Relaxed structures: Ca3SnSe4

Hydrostatic pressure was applied to Ca3SnSe4. The atoms and the lattice relaxed at each pressure.

Ca3SnSe4 (P4/mmm), relaxed in AM05 (VASP):
{"group": "P4/mmm", "cell": {"a": 4.182, "c": 11.871}, "sites": [["Ca", "1a", 0, 0, 0], ["Ca", "2h", 0.5, 0.5, 0.2493], ["Se", "1c", 0.5, 0.5, 0], ["Se", "1d", 0.5, 0.5, 0.5], ["Se", "2g", 0, 0, 0.2481], ["Sn", "1b", 0, 0, 0.5]]}

Ca3SnSe4 (P4/mmm), relaxed in vdW-DF3-opt1 (Quantum ESPRESSO):
{"group": "P4/mmm", "cell": {"a": 4.177, "c": 11.85}, "sites": [["Ca", "1a", 0, 0, 0], ["Ca", "2h", 0.5, 0.5, 0.2491], ["Se", "1c", 0.5, 0.5, 0], ["Se", "1d", 0.5, 0.5, 0.5], ["Se", "2g", 0, 0, 0.2471], ["Sn", "1b", 0, 0, 0.5]]}

Ca3SnSe4 (P4/mmm), relaxed in r2SCAN+D3(BJ) (VASP):
{"group": "P4/mmm", "cell": {"a": 4.193, "c": 11.901}, "sites": [["Ca", "1a", 0, 0, 0], ["Ca", "2h", 0.5, 0.5, 0.2494], ["Se", "1c", 0.5, 0.5, 0], ["Se", "1d", 0.5, 0.5, 0.5], ["Se", "2g", 0, 0, 0.2478], ["Sn", "1b", 0, 0, 0.5]]}

Ca3SnSe4 (P4/mmm), relaxed in HISS (our DFT code):
{"group": "P4/mmm", "cell": {"a": 4.213, "c": 11.965}, "sites": [["Ca", "1a", 0, 0, 0], ["Ca", "2h", 0.5, 0.5, 0.2495], ["Se", "1c", 0.5, 0.5, 0], ["Se", "1d", 0.5, 0.5, 0.5], ["Se", "2g", 0, 0, 0.2482], ["Sn", "1b", 0, 0, 0.5]]}

Ca3SnSe4 (P4/mmm), at 0.5 GPa, relaxed in HSE06 (our DFT code):
{"group": "P4/mmm", "cell": {"a": 4.205, "c": 11.936}, "sites": [["Ca", "1a", 0, 0, 0], ["Ca", "2h", 0.5, 0.5, 0.2494], ["Se", "1c", 0.5, 0.5, 0], ["Se", "1d", 0.5, 0.5, 0.5], ["Se", "2g", 0, 0, 0.248], ["Sn", "1b", 0, 0, 0.5]]}

Ca3SnSe4 (P4/mmm), at 0.5 GPa, relaxed in PBEsol (our DFT code):
{"group": "P4/mmm", "cell": {"a": 4.157, "c": 11.794}, "sites": [["Ca", "1a", 0, 0, 0], ["Ca", "2h", 0.5, 0.5, 0.2492], ["Se", "1c", 0.5, 0.5, 0], ["Se", "1d", 0.5, 0.5, 0.5], ["Se", "2g", 0, 0, 0.2478], ["Sn", "1b", 0, 0, 0.5]]}

Ca3SnSe4 (P4/mmm), at 0.5 GPa, relaxed in r2SCAN (our DFT code):
{"group": "P4/mmm", "cell": {"a": 4.202, "c": 11.926}, "sites": [["Ca", "1a", 0, 0, 0], ["Ca", "2h", 0.5, 0.5, 0.2493], ["Se", "1c", 0.5, 0.5, 0], ["Se", "1d", 0.5, 0.5, 0.5], ["Se", "2g", 0, 0, 0.2477], ["Sn", "1b", 0, 0, 0.5]]}

Ca3SnSe4 (P4/mmm), at 0.5 GPa, relaxed in AM05 (VASP):
{"group": "P4/mmm", "cell": {"a": 4.169, "c": 11.833}, "sites": [["Ca", "1a", 0, 0, 0], ["Ca", "2h", 0.5, 0.5, 0.2493], ["Se", "1c", 0.5, 0.5, 0], ["Se", "1d", 0.5, 0.5, 0.5], ["Se", "2g", 0, 0, 0.2481], ["Sn", "1b", 0, 0, 0.5]]}

Ca3SnSe4 (P4/mmm), at 0.5 GPa, relaxed in vdW-DF3-opt1 (Quantum ESPRESSO):
{"group": "P4/mmm", "cell": {"a": 4.164, "c": 11.813}, "sites": [["Ca", "1a", 0, 0, 0], ["Ca", "2h", 0.5, 0.5, 0.2491], ["Se", "1c", 0.5, 0.5, 0], ["Se", "1d", 0.5, 0.5, 0.5], ["Se", "2g", 0, 0, 0.2471], ["Sn", "1b", 0, 0, 0.5]]}

Ca3SnSe4 (P4/mmm), at 0.5 GPa, relaxed in r2SCAN+D3(BJ) (VASP):
{"group": "P4/mmm", "cell": {"a": 4.181, "c": 11.864}, "sites": [["Ca", "1a", 0, 0, 0], ["Ca", "2h", 0.5, 0.5, 0.2493], ["Se", "1c", 0.5, 0.5, 0], ["Se", "1d", 0.5, 0.5, 0.5], ["Se", "2g", 0, 0, 0.2478], ["Sn", "1b", 0, 0, 0.5]]}

Ca3SnSe4 (P4/mmm), at 0.5 GPa, relaxed in HISS (our DFT code):
{"group": "P4/mmm", "cell": {"a": 4.2, "c": 11.928}, "sites": [["Ca", "1a", 0, 0, 0], ["Ca", "2h", 0.5, 0.5, 0.2494], ["Se", "1c", 0.5, 0.5, 0], ["Se", "1d", 0.5, 0.5, 0.5], ["Se", "2g", 0, 0, 0.2481], ["Sn", "1b", 0, 0, 0.5]]}

Ca3SnSe4 (P4/mmm), at 1 GPa, relaxed in HSE06 (our DFT code):
{"group": "P4/mmm", "cell": {"a": 4.192, "c": 11.898}, "sites": [["Ca", "1a", 0, 0, 0], ["Ca", "2h", 0.5, 0.5, 0.2494], ["Se", "1c", 0.5, 0.5, 0], ["Se", "1d", 0.5, 0.5, 0.5], ["Se", "2g", 0, 0, 0.248], ["Sn", "1b", 0, 0, 0.5]]}

Ca3SnSe4 (P4/mmm), at 1 GPa, relaxed in PBEsol (our DFT code):
{"group": "P4/mmm", "cell": {"a": 4.144, "c": 11.758}, "sites": [["Ca", "1a", 0, 0, 0], ["Ca", "2h", 0.5, 0.5, 0.2492], ["Se", "1c", 0.5, 0.5, 0], ["Se", "1d", 0.5, 0.5, 0.5], ["Se", "2g", 0, 0, 0.2478], ["Sn", "1b", 0, 0, 0.5]]}

Ca3SnSe4 (P4/mmm), at 1 GPa, relaxed in r2SCAN (our DFT code):
{"group": "P4/mmm", "cell": {"a": 4.19, "c": 11.889}, "sites": [["Ca", "1a", 0, 0, 0], ["Ca", "2h", 0.5, 0.5, 0.2493], ["Se", "1c", 0.5, 0.5, 0], ["Se", "1d", 0.5, 0.5, 0.5], ["Se", "2g", 0, 0, 0.2477], ["Sn", "1b", 0, 0, 0.5]]}

Ca3SnSe4 (P4/mmm), at 1 GPa, relaxed in AM05 (VASP):
{"group": "P4/mmm", "cell": {"a": 4.156, "c": 11.795}, "sites": [["Ca", "1a", 0, 0, 0], ["Ca", "2h", 0.5, 0.5, 0.2493], ["Se", "1c", 0.5, 0.5, 0], ["Se", "1d", 0.5, 0.5, 0.5], ["Se", "2g", 0, 0, 0.2481], ["Sn", "1b", 0, 0, 0.5]]}

Ca3SnSe4 (P4/mmm), at 1 GPa, relaxed in vdW-DF3-opt1 (Quantum ESPRESSO):
{"group": "P4/mmm", "cell": {"a": 4.152, "c": 11.777}, "sites": [["Ca", "1a", 0, 0, 0], ["Ca", "2h", 0.5, 0.5, 0.2491], ["Se", "1c", 0.5, 0.5, 0], ["Se", "1d", 0.5, 0.5, 0.5], ["Se", "2g", 0, 0, 0.2471], ["Sn", "1b", 0, 0, 0.5]]}

Ca3SnSe4 (P4/mmm), at 1 GPa, relaxed in r2SCAN+D3(BJ) (VASP):
{"group": "P4/mmm", "cell": {"a": 4.169, "c": 11.829}, "sites": [["Ca", "1a", 0, 0, 0], ["Ca", "2h", 0.5, 0.5, 0.2493], ["Se", "1c", 0.5, 0.5, 0], ["Se", "1d", 0.5, 0.5, 0.5], ["Se", "2g", 0, 0, 0.2478], ["Sn", "1b", 0, 0, 0.5]]}

Ca3SnSe4 (P4/mmm), at 1 GPa, relaxed in HISS (our DFT code):
{"group": "P4/mmm", "cell": {"a": 4.188, "c": 11.891}, "sites": [["Ca", "1a", 0, 0, 0], ["Ca", "2h", 0.5, 0.5, 0.2494], ["Se", "1c", 0.5, 0.5, 0], ["Se", "1d", 0.5, 0.5, 0.5], ["Se", "2g", 0, 0, 0.2481], ["Sn", "1b", 0, 0, 0.5]]}

Ca3SnSe4 (P4/mmm), at 2 GPa, relaxed in HSE06 (our DFT code):
{"group": "P4/mmm", "cell": {"a": 4.168, "c": 11.828}, "sites": [["Ca", "1a", 0, 0, 0], ["Ca", "2h", 0.5, 0.5, 0.2493], ["Se", "1c", 0.5, 0.5, 0], ["Se", "1d", 0.5, 0.5, 0.5], ["Se", "2g", 0, 0, 0.2479], ["Sn", "1b", 0, 0, 0.5]]}

Ca3SnSe4 (P4/mmm), at 2 GPa, relaxed in PBEsol (our DFT code):
{"group": "P4/mmm", "cell": {"a": 4.121, "c": 11.69}, "sites": [["Ca", "1a", 0, 0, 0], ["Ca", "2h", 0.5, 0.5, 0.2492], ["Se", "1c", 0.5, 0.5, 0], ["Se", "1d", 0.5, 0.5, 0.5], ["Se", "2g", 0, 0, 0.2478], ["Sn", "1b", 0, 0, 0.5]]}

Ca3SnSe4 (P4/mmm), at 2 GPa, relaxed in r2SCAN (our DFT code):
{"group": "P4/mmm", "cell": {"a": 4.166, "c": 11.82}, "sites": [["Ca", "1a", 0, 0, 0], ["Ca", "2h", 0.5, 0.5, 0.2493], ["Se", "1c", 0.5, 0.5, 0], ["Se", "1d", 0.5, 0.5, 0.5], ["Se", "2g", 0, 0, 0.2477], ["Sn", "1b", 0, 0, 0.5]]}

Ca3SnSe4 (P4/mmm), at 2 GPa, relaxed in AM05 (VASP):
{"group": "P4/mmm", "cell": {"a": 4.132, "c": 11.726}, "sites": [["Ca", "1a", 0, 0, 0], ["Ca", "2h", 0.5, 0.5, 0.2493], ["Se", "1c", 0.5, 0.5, 0], ["Se", "1d", 0.5, 0.5, 0.5], ["Se", "2g", 0, 0, 0.248], ["Sn", "1b", 0, 0, 0.5]]}

Ca3SnSe4 (P4/mmm), at 2 GPa, relaxed in vdW-DF3-opt1 (Quantum ESPRESSO):
{"group": "P4/mmm", "cell": {"a": 4.129, "c": 11.711}, "sites": [["Ca", "1a", 0, 0, 0], ["Ca", "2h", 0.5, 0.5, 0.2491], ["Se", "1c", 0.5, 0.5, 0], ["Se", "1d", 0.5, 0.5, 0.5], ["Se", "2g", 0, 0, 0.2471], ["Sn", "1b", 0, 0, 0.5]]}

Ca3SnSe4 (P4/mmm), at 2 GPa, relaxed in r2SCAN+D3(BJ) (VASP):
{"group": "P4/mmm", "cell": {"a": 4.146, "c": 11.763}, "sites": [["Ca", "1a", 0, 0, 0], ["Ca", "2h", 0.5, 0.5, 0.2493], ["Se", "1c", 0.5, 0.5, 0], ["Se", "1d", 0.5, 0.5, 0.5], ["Se", "2g", 0, 0, 0.2478], ["Sn", "1b", 0, 0, 0.5]]}

Ca3SnSe4 (P4/mmm), at 2 GPa, relaxed in HISS (our DFT code):
{"group": "P4/mmm", "cell": {"a": 4.165, "c": 11.823}, "sites": [["Ca", "1a", 0, 0, 0], ["Ca", "2h", 0.5, 0.5, 0.2494], ["Se", "1c", 0.5, 0.5, 0], ["Se", "1d", 0.5, 0.5, 0.5], ["Se", "2g", 0, 0, 0.2481], ["Sn", "1b", 0, 0, 0.5]]}
